Relaxed structures from a DFT study of the aqueous cleavage of the Ti-O bond of Ti(OH)3-OTi(OH)3 (a cluster model of TiO2) by two HF; 3 further explicit waters, its parts already together

They can include metastable forms and fragments. Learned potentials proposed many of the starting structures.

The reactants' complex (2 F, 14 H, 10 O and 2 Ti atoms, singlet), relaxed in B3LYP-D4 in a continuum of water:
28
pbc="F F F"
O -0.036 2.912 1.021
Ti 0.849 1.339 1.021
O 0.256 0.246 2.322
O 2.669 1.568 1.249
O 0.53 0.509 -0.573
Ti -0.035 -0.939 -1.489
O -0.832 -2.227 -0.529
O -1.837 0.132 -1.783
O -0.027 -1.301 -3.281
F -2.728 2.828 1.223
F -3.116 0.709 0.36
O 1.895 -1.716 -1.348
O -1.937 -1.211 1.713
O 3.827 -0.591 -0.012
H -1.013 2.984 1.136
H -0.555 -0.319 2.21
H 3.118 2.404 1.037
H -1.245 -1.993 0.348
H -2.47 -0.283 -2.391
H -2.35 0.382 -0.956
H -2.914 1.877 0.836
H 2.638 -1.277 -0.817
H 0.358 -0.722 -3.96
H 2.288 -2.146 -2.123
H -2.494 -0.512 1.283
H -2.504 -1.668 2.353
H 4.185 -1.181 0.669
H 3.482 0.195 0.478

The products' complex (2 F, 14 H, 10 O and 2 Ti atoms, singlet), relaxed in B3LYP-D4 in a continuum of water:
28
pbc="F F F"
O 0.875 -1.776 -1.661
Ti 0.464 -2.404 -0.027
O 0.867 -1.185 1.256
O 1.373 -3.939 0.361
O -1.362 -2.674 -0.041
Ti -1.37 1.838 1.264
O -0.93 0.531 2.189
O 0.519 2.733 0.881
O -1.112 1.306 -0.707
F -3.18 1.631 0.93
F -1.589 3.303 2.379
O -2.582 -0.72 -1.509
O 2.435 0.935 0.551
O 1.266 0.892 -1.884
H 1.054 -0.82 -1.857
H 0.174 -0.57 1.638
H 1.702 -4.555 -0.314
H -1.825 -3.242 0.596
H 1.298 2.108 0.792
H -0.225 1.217 -1.149
H -1.689 0.548 -1.035
H -2.255 -1.473 -0.957
H 0.772 3.404 1.534
H -3.512 -0.601 -1.261
H 3.307 0.998 0.97
H 2.022 0.09 0.859
H 1.584 1.403 -2.644
H 1.917 1.02 -1.154

An intermediate (2 F, 14 H, 10 O and 2 Ti atoms, singlet), relaxed in B3LYP-D4 in a continuum of water:
28
pbc="F F F"
O 2.001 -1.011 -0.469
Ti 1.626 0.748 -0.32
O 1.624 1.271 1.425
O 2.729 1.815 -1.298
O -0.132 0.886 -0.867
Ti -1.686 0.023 -0.653
O -1.556 -1.641 -0.077
O -1.858 0.724 1.301
O -1.619 -0.667 -2.652
F 0.531 -2.477 1.012
F -3.292 0.788 -1.06
O 0.736 -1.809 -2.899
O -0.614 3.069 1.562
O 0.028 -0.565 2.699
H 1.488 -1.649 0.129
H 1.147 0.66 2.045
H 3.094 1.589 -2.169
H 0.263 2.628 1.574
H -1.535 1.666 1.408
H -0.737 -1.132 -2.819
H -0.711 -2.041 0.348
H 0.695 -2.777 -2.919
H -1.262 0.201 1.91
H 1.226 -1.586 -2.075
H -1.716 0.006 -3.347
H -0.693 3.503 2.426
H 0.25 -1.376 2.16
H -0.027 -0.844 3.624

An intermediate (2 F, 14 H, 10 O and 2 Ti atoms, singlet), relaxed in B3LYP-D4 in a continuum of water:
28
pbc="F F F"
O 1.413 -2 0.027
Ti -0.368 -2.119 -0.058
O -0.916 -3.838 -0.365
O -1.11 -1.553 1.505
O -0.94 -1.01 -1.414
Ti -0.909 0.557 -2.256
O 0.779 1.342 -2.372
O -1.018 1.629 -0.432
O 1.142 1.661 1.202
F -0.82 -0.04 -3.99
F -2.545 1.317 -2.546
O -2.91 0.498 1.06
O 0.328 -0.052 3.176
O 2.574 0.306 -0.65
H 1.931 -1.184 -0.228
H -0.391 -4.469 -0.885
H -0.56 -1.045 2.171
H 3.496 0.395 -0.935
H -0.208 1.671 0.144
H 1.826 1.238 0.628
H 1.487 2.538 1.431
H -3.109 0.917 1.911
H -1.757 1.301 0.158
H -2.368 -0.297 1.282
H 1.098 -0.509 3.545
H 0.697 0.596 2.526
H 2.008 0.68 -1.376
H 1.152 1.471 -3.259

An intermediate (2 F, 14 H, 10 O and 2 Ti atoms, singlet), relaxed in B3LYP-D4 in a continuum of water:
28
pbc="F F F"
O 1.776 -0.439 1.048
Ti 0.837 -1.702 0.138
O 1.968 -3 -0.431
O -0.536 -2.274 1.105
O 0.015 -0.812 -1.328
Ti -1.732 0.238 -1.237
O -1.891 1.049 -2.659
O -0.532 1.692 -0.221
O -0.078 1.07 2.38
F -3.019 0.799 0.037
F -2.652 -1.367 -1.487
O 2.161 1.659 -0.794
O 1.726 0.174 -3.034
O -2.253 -0.571 2.255
H 1.233 0.135 1.649
H 1.75 -3.945 -0.481
H -1.209 -1.703 1.576
H 0.647 -0.474 -2.047
H 0.396 1.793 -0.544
H -0.008 1.718 3.097
H -0.865 0.51 2.576
H 2.771 2.368 -0.541
H -0.431 1.554 0.757
H 2.263 0.951 -0.119
H 1.286 0.678 -3.737
H 2.028 0.846 -2.379
H -2.931 -0.856 2.886
H -2.72 -0.09 1.535

An intermediate (2 F, 14 H, 10 O and 2 Ti atoms, singlet), relaxed in B3LYP-D4 in a continuum of water:
28
pbc="F F F"
O -1.533 1.893 -1.516
Ti -0.536 1.661 0.486
O -2.101 0.714 0.907
O -0.557 3.509 0.42
O 0.725 0.756 -0.43
Ti 1.153 -0.462 -1.729
O 0.441 -2.115 -1.742
O 0.113 0.402 -3.025
O 2.814 -0.346 -2.521
F -1.489 -3.159 -0.207
F 2.411 -1.276 0.045
O -1.402 -1.755 1.709
O 0.26 1.428 2.162
O 1.286 -0.995 2.129
H -1.584 2.809 -1.83
H -2.818 0.72 0.254
H -0.158 4.018 1.144
H -0.284 -2.505 -1.196
H -0.244 -0.101 -3.775
H 3.546 -0.907 -2.216
H -1.457 -2.539 0.653
H 1.827 -1.229 2.901
H -1.723 -0.851 1.433
H -1.006 1.391 -2.198
H 0.98 -0.043 2.247
H -0.143 1.755 2.982
H -0.455 -1.624 1.936
H 1.935 -1.147 0.978
